Relaxed structures from a DFT study of these cases:
- SiH3Cl adsorbed on amorphous Si3N4 with 4.3 NH2 and 4.3 NH per nm²
- the reaction N-H* + SiH3Cl → N-SiH3* + HCl on amorphous Si3N4 with 4.3 NH2 and 4.3 NH per nm²
- the reaction N-H* + SiH3Cl → N-SiH2Cl* + H2 on amorphous Si3N4 with 4.3 NH2 and 4.3 NH per nm²

They can include metastable forms and reference structures, such as a clean host or a free molecule. Learned potentials proposed many of the starting structures, and made any amorphous part.

A slab (ClH31N46Si32), relaxed in r2SCAN+rVV10 with the first 39 atoms held:
110
Lattice="10.7284 0 0 0.5929 10.8538 0 0 0 27.5" pbc="T T F"
H 2.188 4.547 6
H 5.754 2.33 6.18
H 10.494 4.26 6.169
H 3.997 7.335 6.398
H 6.981 8.052 6.418
H 3.483 2.948 6.589
H 6.258 10.457 6.727
H 5.228 4.858 6.786
Si 1.007 4.578 6.898
H 1.956 8.568 7.009
H 10.335 1.802 7.178
N 3.734 6.919 7.282
Si 5.192 1.868 7.478
N 3.711 2.662 7.536
N 8.811 6.255 7.483
H 2.967 10.382 7.474
N 5.474 0.144 7.553
H 8.732 0.884 7.606
H 11.187 8.916 7.608
N 0.959 6.191 7.706
Si 7.428 7.49 7.714
N 8.138 0.096 7.828
Si 4.791 5.75 7.882
Si 2.231 7.385 7.867
N 10.335 8.554 8.019
N 1.193 3.546 8.276
Si 10.277 6.88 8.401
N 3.258 10.443 8.433
Si 10.619 2.415 8.501
N 6.178 6.616 8.522
Si 6.696 0.455 8.708
N 6.376 2.136 8.84
Si 2.89 3.427 8.774
Si 9.291 9.658 8.783
Si 8.696 4.95 8.914
N 7.897 8.588 8.904
N 9.094 3.269 8.985
N 3.942 4.813 9.137
N 2.371 7.853 9.543
Si 2.26 0.793 9.616
N 0.54 1.14 9.563
Si 3.488 9.262 9.631
Si 7.494 3.031 9.841
N 9.805 5.96 9.789
N 7.275 4.743 9.892
N 3.077 2.26 9.993
N 4.981 8.628 10.002
Si 6.64 8.917 10.044
Si 6.428 6.206 10.218
N 7.103 10.531 10.342
N 9.645 10.526 10.314
Si 3.932 5.097 10.819
N 3.424 10.559 10.809
Si 10.525 0.267 10.899
Si 1.963 7.08 11.102
N 7.037 7.593 11.107
N 5.012 6.288 11.24
N 2.305 5.35 11.28
N 7.784 2.465 11.463
Si 10.021 5.753 11.454
Si 8.424 10.337 11.509
Si 3.672 2.445 11.608
N 4.653 3.787 11.578
Si 4.705 7.947 11.621
N 0.963 9.679 11.609
N 10.521 4.118 11.845
N 11.111 7.048 11.774
N 3.031 7.999 12.141
N 4.742 1.264 12.233
N 10.488 1.362 12.27
Si 9.415 2.764 12.29
Si 1.457 4.239 12.33
Si 4.376 10.706 12.267
Si 10.634 8.58 12.429
N 8.961 8.864 12.365
H 5.098 4.018 12.461
N 8.713 6.023 12.517
Si 6.447 1.775 12.553
N 2.236 2.711 12.567
Si 7.911 7.516 12.566
N 5.254 9.279 12.594
Si 2.142 9.375 12.841
N 7.382 0.387 12.894
Si 1.275 1.413 13.224
H 8.583 5.327 13.247
N 2.935 10.845 13.314
H 5.761 9.104 13.459
H 3.935 5.672 13.665
H 7.877 10.687 13.732
N 6.174 2.834 13.857
N 8.983 3.204 13.908
H 1.112 5.928 13.913
N 0.859 8.822 13.876
N 1.529 4.999 13.965
N 7.062 7.684 14.054
H 6.78 3.571 14.175
H 8.387 2.542 14.392
H 5.325 2.775 14.397
H 6.493 6.92 14.415
H 9.823 3.294 14.472
H 0.968 4.45 14.616
H 0.952 8.204 14.669
N 0.804 1.92 14.813
H 7.623 8.036 14.819
Si 3.389 5.208 14.948
H 0.084 1.341 15.23
H 3.29 3.76 15.24
H 1.587 1.948 15.457
H 2.702 6.162 15.845
Cl 5.369 5.41 15.982

A slab (ClH31N46Si32), relaxed in r2SCAN+rVV10 with the first 39 atoms held:
110
Lattice="10.7284 0 0 0.5929 10.8538 0 0 0 27.5" pbc="T T F"
H 2.188 4.547 6
H 5.754 2.33 6.18
H 10.494 4.26 6.169
H 3.997 7.335 6.398
H 6.981 8.052 6.418
H 3.483 2.948 6.589
H 6.258 10.457 6.727
H 5.228 4.858 6.786
Si 1.007 4.578 6.898
H 1.956 8.568 7.009
H 10.335 1.802 7.178
N 3.734 6.919 7.282
Si 5.192 1.868 7.478
N 3.711 2.662 7.536
N 8.811 6.255 7.483
H 2.967 10.382 7.474
N 5.474 0.144 7.553
H 8.732 0.884 7.606
H 11.187 8.916 7.608
N 0.959 6.191 7.706
Si 7.428 7.49 7.714
N 8.138 0.096 7.828
Si 4.791 5.75 7.882
Si 2.231 7.385 7.867
N 10.335 8.554 8.019
N 1.193 3.546 8.276
Si 10.277 6.88 8.401
N 3.258 10.443 8.433
Si 10.619 2.415 8.501
N 6.178 6.616 8.522
Si 6.696 0.455 8.708
N 6.376 2.136 8.84
Si 2.89 3.427 8.774
Si 9.291 9.658 8.783
Si 8.696 4.95 8.914
N 7.897 8.588 8.904
N 9.094 3.269 8.985
N 3.942 4.813 9.137
N 2.371 7.853 9.543
Si 2.257 0.799 9.611
N 0.537 1.141 9.561
Si 3.47 9.265 9.639
Si 7.496 3.028 9.848
N 9.783 5.982 9.787
N 7.279 4.748 9.906
N 3.079 2.261 9.993
N 4.975 8.644 9.987
Si 6.623 8.931 10.008
Si 6.405 6.2 10.215
N 7.105 10.532 10.342
N 9.658 10.52 10.301
Si 3.922 5.074 10.826
N 3.395 10.567 10.813
Si 10.535 0.264 10.902
Si 2.001 7.064 11.114
N 6.941 7.637 11.15
N 4.994 6.279 11.219
N 2.308 5.333 11.295
Si 10.04 5.751 11.441
N 7.785 2.45 11.466
Si 8.441 10.3 11.482
Si 3.642 2.44 11.623
N 4.644 3.772 11.605
Si 4.77 7.953 11.623
N 0.964 9.671 11.616
N 10.508 4.114 11.773
N 0.41 7.032 11.756
N 3.077 8.014 12.143
N 4.718 1.246 12.232
N 10.471 1.351 12.272
Si 9.441 2.769 12.268
N 8.982 8.822 12.305
Si 4.319 10.705 12.285
Si 1.426 4.236 12.377
Si 10.652 8.548 12.409
Si 6.431 1.732 12.532
H 5.087 3.999 12.491
N 8.75 6.047 12.54
N 2.201 2.69 12.566
Si 7.911 7.509 12.55
N 5.225 9.287 12.686
H 6.19 9.605 12.761
N 7.252 0.254 12.859
Si 2.134 9.349 12.855
H 8.439 5.276 13.121
Si 1.257 1.392 13.277
N 2.907 10.818 13.339
H 7.66 0.046 13.758
N 6.254 2.796 13.844
H 4.929 5.759 13.804
N 9.088 3.228 13.909
N 0.851 8.772 13.872
N 1.286 4.823 14.002
H 0.959 5.777 14.091
N 7.032 7.522 14.06
H 7.064 3.292 14.193
H 6.37 8.28 14.188
H 9.847 3.802 14.27
H 5.525 2.653 14.528
H 8.961 2.458 14.556
H 2.112 4.705 14.58
H 0.956 8.107 14.624
H 7.671 7.518 14.848
N 0.828 1.663 14.913
H 0.718 2.622 15.211
Si 5.416 5.781 15.188
H 6.748 5.209 15.451
H 1.426 1.171 15.561
H 5.149 7.033 15.922
Cl 4.125 4.392 16.149

A slab (ClH31N46Si32), relaxed in r2SCAN+rVV10 with the first 39 atoms held:
110
Lattice="10.7284 0 0 0.5929 10.8538 0 0 0 27.5" pbc="T T F"
H 2.188 4.547 6
H 5.754 2.33 6.18
H 10.494 4.26 6.169
H 3.997 7.335 6.398
H 6.981 8.052 6.418
H 3.483 2.948 6.589
H 6.258 10.457 6.727
H 5.228 4.858 6.786
Si 1.007 4.578 6.898
H 1.956 8.568 7.009
H 10.335 1.802 7.178
N 3.734 6.919 7.282
Si 5.192 1.868 7.478
N 3.711 2.662 7.536
N 8.811 6.255 7.483
H 2.967 10.382 7.474
N 5.474 0.144 7.553
H 8.732 0.884 7.606
H 11.187 8.916 7.608
N 0.959 6.191 7.706
Si 7.428 7.49 7.714
N 8.138 0.096 7.828
Si 4.791 5.75 7.882
Si 2.231 7.385 7.867
N 10.335 8.554 8.019
N 1.193 3.546 8.276
Si 10.277 6.88 8.401
N 3.258 10.443 8.433
Si 10.619 2.415 8.501
N 6.178 6.616 8.522
Si 6.696 0.455 8.708
N 6.376 2.136 8.84
Si 2.89 3.427 8.774
Si 9.291 9.658 8.783
Si 8.696 4.95 8.914
N 7.897 8.588 8.904
N 9.094 3.269 8.985
N 3.942 4.813 9.137
N 2.371 7.853 9.543
Si 2.263 0.794 9.615
N 0.541 1.135 9.557
Si 3.487 9.26 9.631
Si 7.497 3.03 9.838
N 9.795 5.969 9.781
N 7.275 4.742 9.892
N 3.073 2.264 10.002
N 4.981 8.627 9.998
Si 6.64 8.92 10.041
Si 6.428 6.203 10.218
N 7.104 10.533 10.343
N 9.647 10.523 10.314
Si 3.926 5.09 10.825
N 3.428 10.561 10.81
Si 10.529 0.263 10.892
Si 1.969 7.061 11.104
N 7.027 7.597 11.11
N 5.015 6.28 11.245
N 2.303 5.336 11.291
Si 10.023 5.752 11.437
N 7.793 2.463 11.46
Si 8.425 10.332 11.51
Si 3.658 2.449 11.624
N 4.64 3.788 11.601
Si 4.718 7.941 11.616
N 0.968 9.681 11.615
N 10.512 4.119 11.79
N 11.111 7.046 11.754
N 3.044 7.986 12.137
N 4.74 1.271 12.249
N 10.498 1.367 12.257
Si 9.439 2.774 12.267
Si 4.384 10.704 12.264
Si 1.427 4.244 12.374
Si 10.641 8.569 12.422
N 8.969 8.862 12.359
Si 6.457 1.77 12.546
H 5.114 4.001 12.475
N 8.715 6.025 12.503
N 2.223 2.704 12.593
Si 7.919 7.521 12.562
N 5.258 9.277 12.592
Si 2.152 9.35 12.836
N 7.367 0.373 12.89
Si 1.281 1.379 13.216
H 8.557 5.328 13.22
N 2.941 10.823 13.319
H 5.778 9.116 13.449
N 6.223 2.894 13.818
H 7.948 10.719 13.764
N 9.085 3.23 13.907
N 0.876 8.781 13.865
N 1.286 4.829 14.009
H 0.896 5.761 14.091
N 7.083 7.674 14.058
H 7.029 3.386 14.179
H 9.494 0.26 14.348
H 9.836 3.781 14.311
H 6.574 6.884 14.43
H 5.536 2.677 14.523
H 2.146 4.8 14.544
H 8.815 2.499 14.553
H 0.962 8.137 14.637
H 7.6 8.137 14.8
N 0.843 1.608 14.914
H 0.587 2.568 15.128
H 1.655 1.383 15.481
Si 9.898 0.226 15.748
H 0.898 10.33 16.305
Cl 8.874 9.738 16.385
H 9.51 1.417 16.545

A slab (ClH31N46Si32), relaxed in r2SCAN+rVV10 with the first 39 atoms held:
110
Lattice="10.7284 0 0 0.5929 10.8538 0 0 0 27.5" pbc="T T F"
H 2.188 4.547 6
H 5.754 2.33 6.18
H 10.494 4.26 6.169
H 3.997 7.335 6.398
H 6.981 8.052 6.418
H 3.483 2.948 6.589
H 6.258 10.457 6.727
H 5.228 4.858 6.786
Si 1.007 4.578 6.898
H 1.956 8.568 7.009
H 10.335 1.802 7.178
N 3.734 6.919 7.282
Si 5.192 1.868 7.478
N 3.711 2.662 7.536
N 8.811 6.255 7.483
H 2.967 10.382 7.474
N 5.474 0.144 7.553
H 8.732 0.884 7.606
H 11.187 8.916 7.608
N 0.959 6.191 7.706
Si 7.428 7.49 7.714
N 8.138 0.096 7.828
Si 4.791 5.75 7.882
Si 2.231 7.385 7.867
N 10.335 8.554 8.019
N 1.193 3.546 8.276
Si 10.277 6.88 8.401
N 3.258 10.443 8.433
Si 10.619 2.415 8.501
N 6.178 6.616 8.522
Si 6.696 0.455 8.708
N 6.376 2.136 8.84
Si 2.89 3.427 8.774
Si 9.291 9.658 8.783
Si 8.696 4.95 8.914
N 7.897 8.588 8.904
N 9.094 3.269 8.985
N 3.942 4.813 9.137
N 2.371 7.853 9.543
Si 2.263 0.794 9.615
N 0.54 1.139 9.565
Si 3.487 9.26 9.628
Si 7.499 3.028 9.841
N 9.798 5.968 9.784
N 7.276 4.74 9.895
N 3.084 2.258 9.991
N 4.98 8.626 9.999
Si 6.64 8.917 10.041
Si 6.425 6.2 10.216
N 7.101 10.53 10.345
N 9.643 10.524 10.319
Si 3.923 5.093 10.826
N 3.429 10.559 10.805
Si 10.527 0.263 10.899
Si 1.962 7.065 11.104
N 7.037 7.589 11.099
N 5.012 6.284 11.247
N 2.297 5.34 11.284
Si 10.025 5.749 11.441
N 7.798 2.458 11.462
Si 8.421 10.342 11.514
Si 3.666 2.447 11.612
N 4.64 3.792 11.6
Si 4.703 7.944 11.615
N 0.963 9.672 11.603
N 10.508 4.113 11.794
N 11.106 7.048 11.765
N 3.034 7.987 12.143
N 4.746 1.268 12.238
N 10.495 1.35 12.282
Si 9.441 2.764 12.278
Si 4.385 10.706 12.258
Si 1.428 4.24 12.362
Si 10.632 8.575 12.425
N 8.955 8.864 12.376
H 5.099 3.993 12.488
N 8.726 6.029 12.516
Si 6.456 1.783 12.556
N 2.217 2.702 12.551
Si 7.912 7.513 12.55
N 5.263 9.277 12.585
Si 2.143 9.358 12.83
N 7.387 0.392 12.904
Si 1.303 1.39 13.215
H 8.532 5.313 13.204
N 2.939 10.822 13.302
H 5.735 9.109 13.468
H 7.866 10.687 13.738
N 6.218 2.919 13.811
N 9.079 3.222 13.915
N 0.858 8.818 13.873
N 1.31 4.807 14.006
N 7.03 7.63 14.037
H 7.04 3.414 14.134
H 0.938 5.745 14.106
H 9.833 3.763 14.326
H 6.438 6.851 14.297
H 2.172 4.749 14.537
H 8.79 2.492 14.553
H 5.615 2.652 14.58
H 0.962 8.165 14.635
H 3.519 2.236 14.795
H 7.579 7.903 14.841
N 1.038 1.754 14.918
H 0.693 2.697 15.069
H 0.413 1.099 15.379
Si 3.034 1.706 16.079
H 2.697 0.286 16.254
Cl 4.99 1.684 17.033
H 2.35 2.67 16.967

A slab (ClH31N46Si32), relaxed in r2SCAN+rVV10 with the first 39 atoms held:
110
Lattice="10.7284 0 0 0.5929 10.8538 0 0 0 27.5" pbc="T T F"
H 2.188 4.547 6
H 5.754 2.33 6.18
H 10.494 4.26 6.169
H 3.997 7.335 6.398
H 6.981 8.052 6.418
H 3.483 2.948 6.589
H 6.258 10.457 6.727
H 5.228 4.858 6.786
Si 1.007 4.578 6.898
H 1.956 8.568 7.009
H 10.335 1.802 7.178
N 3.734 6.919 7.282
Si 5.192 1.868 7.478
N 3.711 2.662 7.536
N 8.811 6.255 7.483
H 2.967 10.382 7.474
N 5.474 0.144 7.553
H 8.732 0.884 7.606
H 11.187 8.916 7.608
N 0.959 6.191 7.706
Si 7.428 7.49 7.714
N 8.138 0.096 7.828
Si 4.791 5.75 7.882
Si 2.231 7.385 7.867
N 10.335 8.554 8.019
N 1.193 3.546 8.276
Si 10.277 6.88 8.401
N 3.258 10.443 8.433
Si 10.619 2.415 8.501
N 6.178 6.616 8.522
Si 6.696 0.455 8.708
N 6.376 2.136 8.84
Si 2.89 3.427 8.774
Si 9.291 9.658 8.783
Si 8.696 4.95 8.914
N 7.897 8.588 8.904
N 9.094 3.269 8.985
N 3.942 4.813 9.137
N 2.371 7.853 9.543
Si 2.258 0.792 9.619
N 0.536 1.132 9.557
Si 3.49 9.259 9.628
Si 7.494 3.031 9.842
N 9.796 5.966 9.783
N 7.276 4.744 9.891
N 3.075 2.256 9.995
N 4.983 8.628 10.001
Si 6.641 8.92 10.043
Si 6.426 6.203 10.217
N 7.107 10.532 10.349
N 9.648 10.507 10.321
Si 3.932 5.084 10.826
N 3.409 10.549 10.818
Si 10.516 0.286 10.901
Si 1.985 7.039 11.087
N 7.031 7.596 11.114
N 5.013 6.282 11.245
N 2.304 5.326 11.27
Si 10.029 5.73 11.436
N 7.785 2.469 11.46
Si 8.423 10.325 11.521
Si 3.657 2.449 11.619
N 4.653 3.782 11.59
Si 4.716 7.942 11.619
N 0.397 7.031 11.733
N 0.945 9.702 11.654
N 10.522 4.112 11.803
N 3.033 7.984 12.128
N 4.737 1.265 12.236
N 10.49 1.381 12.258
Si 9.429 2.781 12.279
Si 4.375 10.709 12.274
Si 1.451 4.256 12.397
Si 10.641 8.536 12.359
N 8.98 8.845 12.371
Si 6.45 1.769 12.547
H 5.099 3.992 12.481
N 8.734 6.021 12.514
N 2.234 2.706 12.582
Si 7.92 7.505 12.564
N 5.237 9.275 12.603
Si 2.174 9.364 12.803
N 7.342 0.354 12.888
H 8.573 5.314 13.224
Si 1.264 1.422 13.251
N 2.922 10.831 13.326
H 5.803 9.137 13.434
N 6.2 2.882 13.821
H 8.093 10.843 13.817
N 9.032 3.198 13.917
N 0.911 8.643 13.894
N 1.469 4.955 13.977
N 7.058 7.66 14.047
H 10.4 10.671 14.064
H 6.991 3.384 14.198
H 0.756 5.64 14.184
H 1.192 7.751 14.295
H 9.856 3.557 14.388
H 6.47 6.9 14.359
H 8.685 2.433 14.494
H 5.506 2.655 14.517
H 1.485 4.262 14.717
H 7.594 8.018 14.827
N 0.84 1.88 14.851
H 10.683 1.587 15.246
Si 10.604 9.776 15.209
H 1.566 1.689 15.531
H 9.695 8.633 15.464
H 1.023 9.914 16.126
Cl 8.677 0.38 16.377

A slab (ClH31N46Si32), relaxed in r2SCAN+rVV10 with the first 39 atoms held:
110
Lattice="10.7284 0 0 0.5929 10.8538 0 0 0 27.5" pbc="T T F"
H 2.188 4.547 6
H 5.754 2.33 6.18
H 10.494 4.26 6.169
H 3.997 7.335 6.398
H 6.981 8.052 6.418
H 3.483 2.948 6.589
H 6.258 10.457 6.727
H 5.228 4.858 6.786
Si 1.007 4.578 6.898
H 1.956 8.568 7.009
H 10.335 1.802 7.178
N 3.734 6.919 7.282
Si 5.192 1.868 7.478
N 3.711 2.662 7.536
N 8.811 6.255 7.483
H 2.967 10.382 7.474
N 5.474 0.144 7.553
H 8.732 0.884 7.606
H 11.187 8.916 7.608
N 0.959 6.191 7.706
Si 7.428 7.49 7.714
N 8.138 0.096 7.828
Si 4.791 5.75 7.882
Si 2.231 7.385 7.867
N 10.335 8.554 8.019
N 1.193 3.546 8.276
Si 10.277 6.88 8.401
N 3.258 10.443 8.433
Si 10.619 2.415 8.501
N 6.178 6.616 8.522
Si 6.696 0.455 8.708
N 6.376 2.136 8.84
Si 2.89 3.427 8.774
Si 9.291 9.658 8.783
Si 8.696 4.95 8.914
N 7.897 8.588 8.904
N 9.094 3.269 8.985
N 3.942 4.813 9.137
N 2.371 7.853 9.543
Si 2.264 0.795 9.615
N 0.542 1.139 9.56
Si 3.487 9.261 9.631
Si 7.495 3.03 9.836
N 9.802 5.96 9.786
N 7.274 4.741 9.892
N 3.079 2.262 9.997
N 4.981 8.626 10.001
Si 6.639 8.918 10.041
Si 6.425 6.202 10.218
N 7.103 10.532 10.343
N 9.647 10.526 10.31
Si 3.922 5.097 10.824
N 3.429 10.561 10.807
Si 10.528 0.266 10.894
Si 1.965 7.073 11.101
N 7.035 7.592 11.105
N 5.013 6.285 11.246
N 2.3 5.35 11.288
Si 10.034 5.743 11.448
N 7.786 2.456 11.454
Si 8.428 10.341 11.505
Si 3.655 2.45 11.621
N 4.637 3.792 11.598
Si 4.703 7.944 11.619
N 0.969 9.681 11.606
N 10.52 4.106 11.819
N 11.109 7.055 11.754
N 3.033 8 12.135
N 4.739 1.269 12.243
N 10.482 1.353 12.267
Si 9.427 2.766 12.27
Si 4.377 10.706 12.266
Si 1.453 4.258 12.382
Si 10.64 8.578 12.416
N 8.967 8.867 12.359
Si 6.449 1.773 12.539
H 5.088 4.025 12.477
N 8.725 6.024 12.513
Si 7.927 7.517 12.546
N 2.222 2.703 12.577
N 5.256 9.277 12.595
Si 2.145 9.369 12.837
N 7.383 0.387 12.895
Si 1.269 1.403 13.221
H 8.593 5.332 13.242
N 2.939 10.837 13.315
H 5.791 9.125 13.444
H 7.85 10.669 13.717
N 6.202 2.856 13.836
N 8.996 3.179 13.905
N 0.86 8.814 13.872
N 1.505 4.985 13.963
H 1.25 5.966 13.966
N 7.086 7.692 14.049
H 6.907 3.489 14.177
H 6.445 6.964 14.34
H 8.51 2.426 14.382
H 5.372 2.789 14.401
H 9.85 3.327 14.435
H 0.968 8.157 14.631
H 0.951 4.493 14.654
N 0.786 1.866 14.822
H 7.687 7.926 14.828
H 3.585 3.545 15.043
H 10.791 1.269 15.206
Cl 4.133 6.455 15.209
H 1.567 1.849 15.469
Si 3.55 4.652 16.019
H 2.237 4.78 16.683
H 4.568 4.377 17.067

A slab (H28N46Si31), relaxed in r2SCAN+rVV10 with the first 39 atoms held:
105
Lattice="10.7284 0 0 0.5929 10.8538 0 0 0 27.5" pbc="T T F"
H 2.188 4.547 6
H 5.754 2.33 6.18
H 10.494 4.26 6.169
H 3.997 7.335 6.398
H 6.981 8.052 6.418
H 3.483 2.948 6.589
H 6.258 10.457 6.727
H 5.228 4.858 6.786
Si 1.007 4.578 6.898
H 1.956 8.568 7.009
H 10.335 1.802 7.178
N 3.734 6.919 7.282
Si 5.192 1.868 7.478
N 3.711 2.662 7.536
N 8.811 6.255 7.483
H 2.967 10.382 7.474
N 5.474 0.144 7.553
H 8.732 0.884 7.606
H 11.187 8.916 7.608
N 0.959 6.191 7.706
Si 7.428 7.49 7.714
N 8.138 0.096 7.828
Si 4.791 5.75 7.882
Si 2.231 7.385 7.867
N 10.335 8.554 8.019
N 1.193 3.546 8.276
Si 10.277 6.88 8.401
N 3.258 10.443 8.433
Si 10.619 2.415 8.501
N 6.178 6.616 8.522
Si 6.696 0.455 8.708
N 6.376 2.136 8.84
Si 2.89 3.427 8.774
Si 9.291 9.658 8.783
Si 8.696 4.95 8.914
N 7.897 8.588 8.904
N 9.094 3.269 8.985
N 3.942 4.813 9.137
N 2.371 7.853 9.543
Si 2.26 0.795 9.615
N 0.538 1.137 9.561
Si 3.485 9.261 9.628
Si 7.496 3.029 9.838
N 9.803 5.96 9.788
N 7.274 4.74 9.892
N 3.076 2.261 9.997
N 4.979 8.625 9.999
Si 6.638 8.917 10.039
Si 6.424 6.199 10.215
N 7.101 10.53 10.344
N 9.644 10.518 10.316
Si 3.916 5.099 10.822
N 3.425 10.559 10.807
Si 10.524 0.266 10.897
Si 1.961 7.069 11.101
N 7.039 7.588 11.096
N 5.012 6.284 11.249
N 2.291 5.347 11.266
N 7.789 2.459 11.458
Si 10.039 5.742 11.451
Si 8.423 10.337 11.511
Si 3.653 2.449 11.621
N 4.631 3.794 11.596
Si 4.698 7.945 11.614
N 0.963 9.681 11.612
N 10.53 4.112 11.831
N 11.108 7.056 11.76
N 3.032 7.994 12.142
N 4.741 1.269 12.238
N 10.481 1.354 12.269
Si 9.436 2.773 12.274
Si 4.377 10.706 12.26
Si 1.469 4.263 12.397
Si 10.635 8.577 12.424
N 8.956 8.862 12.377
Si 6.449 1.775 12.541
H 5.081 4.026 12.474
N 8.729 6.024 12.516
Si 7.917 7.507 12.541
N 2.223 2.694 12.581
N 5.262 9.278 12.584
Si 2.144 9.367 12.838
N 7.384 0.39 12.899
Si 1.269 1.397 13.224
H 8.575 5.316 13.226
N 2.945 10.831 13.315
H 5.766 9.126 13.45
H 7.843 10.669 13.719
N 6.194 2.861 13.837
N 9.008 3.194 13.908
N 0.858 8.815 13.877
N 1.611 4.979 13.955
N 7.02 7.631 14.028
H 1.285 5.929 14.066
H 6.914 3.47 14.189
H 6.33 6.911 14.207
H 8.573 2.431 14.416
H 5.364 2.801 14.402
H 9.853 3.432 14.418
H 0.964 8.15 14.629
N 0.785 1.824 14.833
H 1.368 4.406 14.751
H 7.604 7.723 14.849
H 10.736 1.27 15.172
H 1.544 1.716 15.496

A slab (H30N46Si32), relaxed in r2SCAN+rVV10 with the first 39 atoms held:
108
Lattice="10.7284 0 0 0.5929 10.8538 0 0 0 27.5" pbc="T T F"
H 2.188 4.547 6
H 5.754 2.33 6.18
H 10.494 4.261 6.169
H 3.997 7.335 6.398
H 6.981 8.052 6.417
H 3.483 2.948 6.589
H 6.258 10.457 6.727
H 5.228 4.859 6.786
Si 1.007 4.577 6.898
H 1.956 8.568 7.009
H 10.335 1.802 7.178
N 3.734 6.919 7.282
Si 5.192 1.868 7.478
N 3.711 2.662 7.536
N 8.811 6.255 7.483
H 2.967 10.382 7.474
N 5.474 0.144 7.553
H 8.732 0.884 7.605
H 11.187 8.916 7.608
N 0.959 6.191 7.706
Si 7.428 7.49 7.714
N 8.138 0.096 7.828
Si 4.791 5.75 7.882
Si 2.231 7.385 7.867
N 10.335 8.554 8.019
N 1.193 3.546 8.275
Si 10.277 6.88 8.401
N 3.258 10.443 8.433
Si 10.619 2.415 8.501
N 6.178 6.616 8.522
Si 6.697 0.455 8.707
N 6.376 2.136 8.839
Si 2.889 3.427 8.774
Si 9.291 9.658 8.783
Si 8.696 4.95 8.914
N 7.897 8.588 8.904
N 9.094 3.269 8.985
N 3.942 4.813 9.137
N 2.371 7.853 9.543
Si 2.259 0.794 9.617
N 0.537 1.134 9.557
Si 3.487 9.26 9.628
Si 7.497 3.029 9.84
N 9.801 5.963 9.786
N 7.275 4.741 9.894
N 3.064 2.266 10.008
N 4.98 8.624 9.999
Si 6.639 8.916 10.041
Si 6.424 6.2 10.216
N 7.101 10.53 10.344
N 9.644 10.519 10.317
Si 3.919 5.097 10.821
N 3.428 10.558 10.805
Si 10.525 0.269 10.898
Si 1.963 7.067 11.102
N 7.04 7.587 11.097
N 5.011 6.284 11.247
N 2.292 5.34 11.263
Si 10.031 5.751 11.446
N 7.789 2.46 11.46
Si 8.422 10.338 11.511
Si 3.653 2.453 11.629
N 4.636 3.794 11.595
Si 4.698 7.944 11.615
N 0.964 9.683 11.611
N 10.522 4.12 11.825
N 11.108 7.056 11.76
N 3.032 7.99 12.145
N 4.741 1.271 12.24
N 10.491 1.364 12.263
Si 9.432 2.773 12.283
Si 4.38 10.707 12.259
Si 1.442 4.259 12.383
Si 10.635 8.58 12.425
N 8.956 8.862 12.378
Si 6.451 1.776 12.545
H 5.097 4.025 12.47
N 8.732 6.028 12.521
Si 7.914 7.508 12.547
N 2.235 2.719 12.618
N 5.265 9.278 12.583
Si 2.145 9.371 12.838
N 7.385 0.39 12.899
Si 1.269 1.401 13.245
H 8.577 5.314 13.226
N 2.948 10.835 13.308
H 5.751 9.117 13.458
H 7.852 10.673 13.723
N 6.197 2.864 13.837
N 9.018 3.22 13.91
N 0.86 8.817 13.876
N 1.451 4.986 13.96
H 0.959 5.874 13.97
N 7.018 7.626 14.032
H 6.917 3.476 14.187
H 6.355 6.883 14.224
H 8.586 2.469 14.437
H 5.379 2.789 14.419
H 9.876 3.453 14.407
H 4.1 5.305 14.4
H 0.967 8.164 14.639
N 0.738 1.772 14.838
H 7.598 7.753 14.851
Si 2.792 4.951 15.033
H 10.759 1.132 15.179
H 1.481 1.821 15.522
H 2.988 3.611 15.644
H 2.545 5.935 16.121
